Relaxed structures from a DFT study of randomly placed interstitial N atoms in WSi2 (I4/mmm); 5.8 per 100 lattice sites

They can include metastable forms, forms that only their symmetry keeps from distorting, and reference structures, such as a clean host or a free molecule. Many lattices were held, and may come from another functional. Learned potentials proposed many of the starting structures, and made any amorphous part.

A periodic cell (11 N, 126 Si and 63 W atoms), relaxed in PBEsol with the lattice free:
200
Lattice="-11.3342 4.8609 4.0093 6.4915 9.7487 8.0281 1.6237 7.988 -11.8761" pbc="T T T"
Si 0.04 9.541 -10.552
Si -4.912 11.102 -9.267
Si 1.652 7.977 -9.24
Si -1.583 11.005 -9.24
Si 1.59 11.219 -9.179
W -3.247 9.403 -8.031
W 0.032 6.334 -7.931
W 0.025 9.585 -7.907
W 3.23 9.71 -7.869
W -9.454 12.82 -7.761
W -6.396 12.825 -7.842
Si -1.601 7.899 -6.691
Si 1.662 8.048 -6.712
N -3.232 14.006 -6.735
N -3.219 10.931 -6.604
Si 1.621 11.293 -6.556
Si -8.051 11.192 -6.545
Si -4.966 11.346 -6.399
Si -1.456 11.333 -6.419
Si -4.972 14.541 -6.408
Si -1.502 14.56 -6.416
Si -0.029 6.326 -5.387
Si -6.693 9.488 -5.354
Si -3.219 9.487 -5.409
Si -3.198 6.383 -5.302
Si 0.241 9.534 -5.343
Si 6.499 16 -5.274
Si 3.218 9.704 -5.179
Si 3.249 12.91 -5.185
Si -6.573 12.964 -5.184
Si 0.121 12.974 -5.205
Si -3.244 16.193 -5.064
N -5.011 10.018 -5.022
N -1.448 9.994 -4.983
Si -3.247 13.079 -5.02
N 1.618 6.47 -4.761
W -1.568 4.803 -3.985
W -5.034 7.91 -3.988
W -1.383 7.916 -3.96
W -8.14 11.217 -3.9
W 1.682 11.292 -3.895
W 4.85 11.301 -3.868
W 1.684 14.541 -3.881
W 4.895 14.508 -3.893
N -3.215 8.886 -3.753
W -5.126 11.632 -3.762
W -1.35 11.657 -3.781
W -4.928 14.605 -3.807
W -1.554 14.594 -3.82
W -1.602 17.741 -3.831
W 4.722 17.672 -3.811
W -4.872 17.761 -3.808
W 1.625 8.259 -3.739
N -3.234 11.378 -3.304
Si -9.711 9.507 -2.698
Si 0.013 3.163 -2.624
Si 0.082 6.405 -2.557
Si -3.198 6.468 -2.65
Si -6.474 9.652 -2.574
Si 3.273 12.913 -2.567
Si 3.26 16.104 -2.555
Si 3.251 9.713 -2.51
Si -0.001 9.763 -2.507
Si -6.624 13.035 -2.467
Si 0.177 13.027 -2.484
Si -3.241 16.125 -2.506
Si 0.032 16.126 -2.537
Si 6.521 16.126 -2.542
Si -6.514 16.172 -2.509
Si -3.224 9.894 -2.364
Si -3.267 13.058 -2.419
Si -4.801 4.829 -1.349
Si -1.641 4.812 -1.329
Si -8.103 8.017 -1.304
Si -4.948 8.074 -1.348
Si -1.514 8.104 -1.299
Si -8.059 11.255 -1.336
Si 4.901 17.691 -1.257
Si 1.593 4.792 -1.245
Si 1.612 8.109 -1.197
Si -5.072 11.325 -1.198
Si 1.681 11.311 -1.208
Si 4.857 11.295 -1.212
Si -1.411 11.433 -1.19
Si -1.567 14.507 -1.201
Si 4.895 14.501 -1.234
Si -4.946 14.556 -1.162
Si 1.695 14.551 -1.222
Si -1.611 17.724 -1.19
Si 1.606 17.693 -1.238
Si -4.851 17.757 -1.173
Si -1.562 20.936 -1.174
W -3.207 2.981 -0.141
W -3.239 6.716 -0.076
W -0.033 3.192 0.032
W -6.725 9.666 -0.005
W -2.993 9.793 -0.02
W -3.497 12.894 0.049
W 0.243 12.95 0.045
W -6.443 6.442 0.05
W -0.033 6.439 0.084
W 3.196 6.463 0.118
W 3.258 9.7 0.122
W 3.296 12.911 0.105
W -3.246 16.103 0.132
W -0.013 16.081 0.102
W 3.274 16.082 0.065
W -0.007 19.284 0.097
W -3.221 19.36 0.12
W -9.716 9.475 0.177
W 0.04 9.738 0.164
W -6.584 12.914 0.18
N -3.195 4.839 0.786
N -4.836 9.715 0.888
N -1.634 12.914 0.931
Si -8.06 4.82 1.323
Si -4.892 4.769 1.315
Si 1.625 17.622 1.347
Si 1.588 4.844 1.365
Si -1.54 4.855 1.417
Si -8.074 7.998 1.422
Si -1.61 8.095 1.398
Si 1.608 8.083 1.397
Si 1.656 11.305 1.433
Si 4.872 11.299 1.413
Si 1.682 14.545 1.424
Si 4.885 14.487 1.385
Si -1.642 17.659 1.389
Si -4.843 17.751 1.43
Si -4.874 8.027 1.463
Si -1.613 11.25 1.538
Si -8.15 11.295 1.488
Si -4.914 11.375 1.537
Si -4.896 14.535 1.454
Si -1.64 14.585 1.506
Si -9.679 6.446 2.723
Si -6.417 6.393 2.716
Si -0.02 6.511 2.728
Si 3.22 6.487 2.734
Si 3.255 9.701 2.74
Si 0.003 16.086 2.735
Si -3.28 6.519 2.766
Si -6.601 9.681 2.843
Si 0.045 9.721 2.761
Si -6.547 12.925 2.822
Si 0.131 12.945 2.828
Si 3.282 12.926 2.761
Si 6.5 12.908 2.751
Si -3.277 16.127 2.788
Si -3.227 19.351 2.773
Si -3.185 9.702 2.863
Si -3.332 12.922 2.869
W -4.836 4.547 3.695
W -1.642 4.884 4.02
W 1.59 4.896 4.017
W 1.609 8.09 4.03
W 1.639 11.316 4.048
W -8.097 8.058 4.098
W -1.612 8.11 4.086
W 4.873 8.102 4.06
W -4.881 8.156 4.073
W -4.901 11.294 4.108
W -1.594 11.349 4.079
W 4.902 11.295 4.062
W -4.882 14.54 4.119
W -1.623 14.519 4.063
W 1.673 14.566 4.063
W -4.854 17.731 4.078
W -1.622 17.704 4.053
Si 0.017 6.523 5.336
Si 3.21 6.497 5.334
Si 3.166 9.703 5.281
Si 3.251 12.937 5.345
Si -9.715 6.519 5.372
Si -6.515 9.731 5.423
Si -3.227 9.74 5.413
Si 0.015 9.717 5.359
Si -6.493 12.935 5.42
Si -3.232 12.936 5.409
Si 0.028 12.95 5.382
Si -3.236 16.13 5.403
Si -0.009 16.137 5.397
Si 4.881 11.357 6.584
Si 1.633 8.115 6.677
Si -8.133 8.183 6.746
Si -1.588 8.163 6.726
Si -1.598 11.338 6.715
Si 1.624 11.317 6.661
Si -4.841 14.554 6.743
Si -1.58 14.558 6.738
Si -4.857 11.346 6.753
N 4.953 9.688 7.174
W -0.017 9.717 7.987
W -3.194 12.938 8.023
W 0.024 12.94 8.003
W -3.178 16.165 8.038
Si -1.599 11.329 9.319
Si 1.614 11.292 9.288
Si -4.812 11.355 9.346
Si -4.715 14.565 9.294

A periodic cell (11 N, 126 Si and 63 W atoms), relaxed in PBEsol with the lattice free:
200
Lattice="-11.3091 4.8269 4.0054 6.4411 9.6366 7.9704 -1.6029 8.0914 -12.0369" pbc="T T T"
Si -3.181 9.694 -10.704
Si -1.549 8.05 -9.416
Si -4.814 11.282 -9.376
W -2.973 9.671 -8.152
W -6.617 9.718 -8.1
W 0.03 9.682 -8.101
W -3.175 12.875 -8.07
N -4.762 9.733 -7.097
Si -1.524 8.029 -6.77
Si -1.483 11.308 -6.834
Si -11.26 11.289 -6.744
Si -8.115 11.332 -6.73
Si -4.853 8.011 -6.633
Si -4.801 11.419 -6.618
Si -6.475 12.839 -5.489
Si -3.126 12.987 -5.457
Si -3.135 6.476 -5.364
Si 0.049 6.461 -5.366
Si -3.032 9.534 -5.423
Si -9.675 9.672 -5.396
Si 0 9.696 -5.422
Si -9.719 12.934 -5.425
Si 0.018 12.919 -5.408
Si -3.202 16.06 -5.387
Si 3.219 16.137 -5.367
Si -6.642 9.69 -5.302
Si 0.008 16.092 -5.344
N -3.505 11.224 -5.088
N -6.45 14.503 -4.905
W -8.131 11.515 -4.151
W -8.093 7.802 -4.12
W -11.291 11.241 -4.065
W 1.565 11.309 -4.063
W -1.587 14.474 -4.082
W 1.612 14.521 -4.081
W -4.868 17.476 -4.142
W -8.052 17.722 -4.055
W 4.829 17.712 -4.062
W -1.604 4.846 -3.979
W -1.559 8.037 -4.015
W -4.848 8.099 -4.016
W -1.51 11.286 -4.046
W -1.667 17.657 -3.96
W 1.637 17.685 -3.991
W -5.177 11.292 -3.869
W -4.646 14.429 -3.938
W -8.273 14.518 -3.942
N -8.172 9.667 -3.221
Si -3.164 9.719 -2.771
Si 3.123 12.892 -2.812
Si -0.029 3.213 -2.658
Si -6.458 6.411 -2.697
Si -3.193 6.456 -2.71
Si -0.014 9.699 -2.69
Si -3.226 12.791 -2.689
Si -9.743 12.901 -2.68
Si -0.004 12.9 -2.745
Si -6.481 16.076 -2.686
Si -3.222 16.074 -2.689
Si -0.002 16.111 -2.728
Si 3.214 16.111 -2.749
Si -9.712 16.154 -2.727
Si -6.558 19.315 -2.653
Si -0.09 6.462 -2.588
Si -9.789 9.61 -2.56
Si -6.546 9.65 -2.578
Si -6.574 12.955 -2.631
Si -3.18 19.318 -2.635
Si -0.027 19.308 -2.617
Si -4.848 7.978 -1.39
Si -1.619 11.302 -1.395
Si 1.601 11.292 -1.392
Si -4.956 11.382 -1.394
Si -8.131 14.535 -1.369
Si -4.848 14.469 -1.374
Si -1.633 14.472 -1.411
Si 1.618 14.545 -1.418
Si -8.089 17.686 -1.367
Si -1.631 17.681 -1.378
Si 1.642 17.752 -1.398
Si -1.615 4.855 -1.283
Si -8.09 7.894 -1.265
Si -11.312 7.97 -1.335
Si -1.634 8.107 -1.331
Si 1.608 8.18 -1.262
Si -8.138 11.402 -1.275
Si -4.858 17.598 -1.311
Si -4.824 4.928 -1.185
N -4.863 9.681 -0.858
W -9.717 9.441 -0.104
W -3.28 12.877 -0.066
W -0.018 12.955 -0.118
W -9.744 13.09 -0.104
W -3.22 16.064 -0.07
W 3.266 16.125 -0.079
W 0.027 16.152 -0.082
W -6.475 19.309 -0.065
W -3.251 19.336 -0.105
W -0.021 3.21 0
W -3.218 3.255 0.019
W -6.44 6.46 0.035
W -3.211 6.507 0.005
W 0.006 6.452 -0.029
W -0.006 9.683 -0.032
W 3.274 9.714 -0.047
W -6.513 12.89 0.038
W 3.057 12.935 -0.017
W -6.495 16.089 -0.01
W -9.727 6.395 0.072
W -6.712 9.652 0.1
W -3.044 9.701 0.142
N -9.725 11.254 0.846
Si -1.606 14.564 1.129
Si 1.602 11.283 1.168
Si -1.56 11.371 1.216
Si -4.863 14.501 1.226
Si 1.632 14.587 1.21
Si -4.743 17.697 1.195
Si -1.593 4.84 1.319
Si 1.622 4.843 1.296
Si -1.574 8.055 1.343
Si 1.62 8.065 1.291
Si -4.878 11.2 1.336
Si -8.122 14.508 1.299
Si 4.879 14.475 1.276
Si -1.634 17.694 1.259
Si -8.1 4.839 1.353
Si -4.828 4.845 1.355
Si -8.117 8.022 1.382
Si -4.834 8.113 1.367
Si -8.051 11.285 1.445
Si 0.046 13.01 2.431
Si -3.445 12.915 2.523
Si 3.274 12.923 2.527
Si -6.462 16.029 2.542
Si -6.443 19.4 2.509
Si 0.039 3.226 2.609
Si 0.03 6.442 2.635
Si 3.259 6.434 2.642
Si 3.21 9.691 2.634
Si -3.255 16.017 2.579
Si -0.035 16.073 2.565
Si -6.482 3.26 2.676
Si -9.728 6.431 2.69
Si -6.456 6.445 2.674
Si -3.205 6.452 2.667
Si -6.478 9.636 2.688
Si -3.172 9.659 2.706
Si -0.019 9.681 2.653
Si -6.465 12.9 2.671
Si -9.715 9.565 2.754
N -1.712 12.53 2.799
N -6.427 17.722 3.072
W 1.573 11.408 3.624
W 1.623 14.617 3.806
W 1.648 4.831 3.941
W 1.642 7.998 3.908
W -4.856 14.493 3.939
W -8.098 4.847 3.974
W -4.827 4.841 3.982
W -8.098 8.043 4.004
W -4.856 8.034 4.007
W -1.538 8.002 3.972
W -8.089 11.297 3.976
W -4.834 11.265 3.982
W 4.781 11.257 3.988
W -1.581 14.392 4
W -4.642 17.653 4.058
W -1.567 11.115 4.207
N 1.643 12.951 4.956
Si -6.562 6.44 5.229
Si -3.138 6.423 5.201
Si -9.702 6.444 5.299
Si 0.065 6.426 5.259
Si 3.236 6.431 5.275
Si -3.217 9.591 5.341
Si 3.172 9.608 5.344
Si -6.488 9.658 5.284
Si -6.462 12.881 5.288
Si -3.265 12.853 5.347
Si -3.228 16.012 5.311
Si -6.469 16.117 5.302
Si 0.082 9.568 5.4
Si -0.071 12.822 5.436
Si 3.359 12.877 5.397
N 1.623 10.561 5.471
Si -4.889 8.073 6.543
Si -8.076 8.052 6.64
Si -4.835 11.232 6.63
Si -4.897 14.486 6.639
Si -1.628 11.161 6.71
Si 4.792 11.197 6.671
Si -1.613 14.504 6.666
Si 1.578 11.268 7.036
W -3.259 13.037 7.875
W -6.45 12.848 7.975
W -0.055 12.878 8.005
N -3.265 11.219 8.842
Si -4.905 14.455 9.312
Si -3.259 12.943 10.71

A periodic cell (11 N, 126 Si and 63 W atoms), relaxed in PBEsol with the lattice free:
200
Lattice="-4.9302 -4.7941 12.0152 -9.7656 9.6169 0.0508 -6.4666 -9.6141 -7.9768" pbc="T T T"
Si -14.553 -1.599 -6.698
Si -8.057 -8.154 -6.553
N -7.426 -6.374 -6.612
Si -11.319 -4.835 -6.609
Si -12.919 0.034 -5.358
Si -12.957 -3.252 -5.326
Si -16.201 -0.002 -5.312
Si -9.769 -6.404 -5.202
Si -9.772 -3.216 -5.234
Si -6.558 -6.378 -5.067
W -14.435 -1.587 -4.194
W -11.163 1.6 -4.131
W -11.386 -4.843 -3.969
W -4.862 -4.825 -3.96
W -11.342 -1.597 -3.966
W -14.822 1.601 -4.007
W -8.14 -8.093 -3.924
W -11.217 -8.007 -3.895
W -8.161 -4.772 -3.878
W -17.591 -1.616 -3.852
W -8.106 -1.638 -3.945
N -12.956 1.594 -3.11
Si -12.983 -3.211 -2.68
Si -3.248 -3.191 -2.666
Si -9.756 -0.011 -2.653
Si -6.541 0.006 -2.669
Si -9.77 3.223 -2.654
Si -9.759 -9.517 -2.599
Si -13.038 -6.433 -2.592
Si -9.743 -6.405 -2.6
Si -6.527 -6.398 -2.575
Si -9.775 -3.195 -2.63
Si -6.504 -3.21 -2.626
N -15.661 -1.616 -2.618
Si -13.054 -0.105 -2.584
Si -16.305 -3.372 -2.51
Si -16.299 0.122 -2.464
Si -13.013 3.281 -2.545
Si -4.911 1.541 -1.396
Si -11.391 -7.998 -1.297
Si -14.622 -4.784 -1.295
Si -11.382 -4.828 -1.32
Si -8.161 -4.788 -1.269
Si -4.898 -4.792 -1.302
Si -17.917 -1.613 -1.268
Si -11.358 -1.583 -1.338
Si -8.146 -1.598 -1.293
Si -4.886 -1.586 -1.318
Si -1.606 -1.596 -1.339
Si -8.149 1.602 -1.319
Si -11.361 4.825 -1.29
Si -8.145 4.822 -1.321
Si -8.175 -7.978 -1.238
Si -11.302 1.604 -1.239
Si -14.744 -1.682 -1.069
Si -14.74 1.591 -1.15
N -9.838 -11.209 -0.794
W -12.83 -3.193 -0.118
W -12.863 -9.612 0.003
W -9.798 -6.373 0.031
W -16.521 -3.248 0.024
W -9.793 -3.184 0.02
W -6.53 -3.204 0.026
W -3.223 -3.181 -0.005
W -13.049 -0.005 0.012
W -9.786 -0.014 0.013
W -6.531 0.036 -0.006
W -3.24 0.002 -0.01
W -12.999 3.2 0.006
W -9.769 3.233 -0.001
W -9.737 6.404 0.001
W -13.034 -6.42 0.085
W -6.529 -6.37 0.063
W -6.638 3.202 0.105
W -9.761 -9.394 0.174
W -16.352 0.039 0.152
N -14.629 -3.153 0.875
Si -4.803 -4.797 1.24
Si -4.931 -1.585 1.201
Si -1.492 -1.613 1.236
Si -11.313 -11.232 1.339
Si -8.268 -4.774 1.303
Si -8.222 -1.604 1.329
Si -11.398 1.606 1.338
Si -8.251 1.605 1.284
Si -4.771 1.648 1.272
Si -11.351 4.814 1.326
Si -8.165 4.808 1.341
Si -11.391 -7.956 1.409
Si -8.153 -7.93 1.403
Si -17.885 -4.883 1.434
Si -14.66 -4.877 1.441
Si -11.428 -4.8 1.363
Si -11.433 -1.589 1.354
Si -14.63 1.619 1.377
Si -14.601 -7.944 1.466
Si -17.938 -1.575 1.467
Si -14.71 -1.476 1.515
Si -6.491 -6.448 2.625
Si -3.233 -3.255 2.559
Si -6.508 -3.111 2.589
Si -6.516 -0.079 2.579
Si -3.304 0.053 2.614
Si -6.549 3.287 2.619
Si -9.709 -9.525 2.707
Si -16.314 -6.465 2.73
Si -12.962 -6.436 2.738
Si -9.781 -6.371 2.744
Si -19.459 -3.26 2.719
Si -12.971 -3.197 2.741
Si -9.81 -3.172 2.719
Si -9.795 0 2.7
Si -13.006 0.065 2.697
Si -13.01 3.215 2.697
Si -9.776 3.22 2.694
Si -9.734 6.381 2.665
Si -12.839 -9.592 2.782
Si -16.376 -3.201 2.769
Si -16.338 0.085 2.765
N -6.588 1.597 3.146
N -6.632 -4.776 3.184
N -3.213 -1.606 3.23
W -11.149 -11.216 3.83
W -14.644 -5.047 3.926
W -14.653 -1.346 3.943
W -4.727 -4.786 3.992
W -8.176 -1.59 3.965
W -11.43 1.64 3.995
W -11.384 4.823 3.974
W -8.16 4.79 4.015
W -14.635 -8.107 4.065
W -11.375 -7.983 4.121
W -8.151 -7.926 4.057
W -17.862 -4.813 4.067
W -11.436 -4.792 4.087
W -17.86 -1.568 4.114
W -11.453 -1.576 4.056
W -5.092 -1.6 4.116
W -8.381 1.595 4.15
W -14.696 1.701 4.062
W -14.251 -11.242 4.156
W -8.409 -4.768 4.196
N -14.618 -3.199 4.794
Si -3.257 -3.323 5.307
Si -13.052 0.061 5.348
Si -9.737 -9.605 5.356
Si -16.277 -6.443 5.358
Si -13.017 -6.417 5.399
Si -9.816 -6.402 5.442
Si -6.573 -6.331 5.388
Si -19.491 -3.191 5.392
Si -16.288 -3.169 5.431
Si -12.963 -3.212 5.442
Si -6.602 -3.234 5.379
Si -9.85 -3.147 5.407
Si -9.871 -0.008 5.373
Si -6.583 0.042 5.389
Si -16.317 0.064 5.396
Si -13.047 3.225 5.352
Si -9.815 3.223 5.378
Si -13.03 -9.448 5.533
Si -5.048 -1.597 6.588
Si -8.175 -7.982 6.729
Si -14.655 -4.928 6.746
Si -8.216 -4.767 6.745
Si -4.926 -4.792 6.656
Si -17.902 -1.601 6.725
Si -11.507 -1.564 6.692
Si -8.198 -1.551 6.692
Si -11.469 1.647 6.679
Si -8.233 1.596 6.703
Si -14.705 1.664 6.724
Si -11.478 4.763 6.72
Si -11.395 -8.001 6.773
Si -11.433 -4.824 6.764
Si -14.688 -1.44 6.755
W -10.05 0.006 7.93
W -6.56 -6.388 8.034
W -13.068 -3.207 8.018
W -6.517 -3.207 8.016
W -13.108 0.071 8.044
W -13.07 3.197 8.022
W -9.819 -6.401 8.088
W -9.815 -3.144 8.088
W -16.344 0.031 8.091
W -9.803 3.196 8.059
W -13.053 6.193 8.168
N -8.288 -0.053 8.995
Si -8.164 -4.784 9.339
Si -4.92 -4.841 9.344
Si -11.561 -1.583 9.282
Si -11.479 1.629 9.331
Si -7.974 -1.728 9.438
Si -14.706 1.633 9.365
Si -9.943 0.092 10.64
Si -6.437 -3.243 10.69
Si -13.05 3.195 10.723
N -9.63 -1.564 11.178
W -11.443 1.575 12.023
W -14.668 4.807 12.047
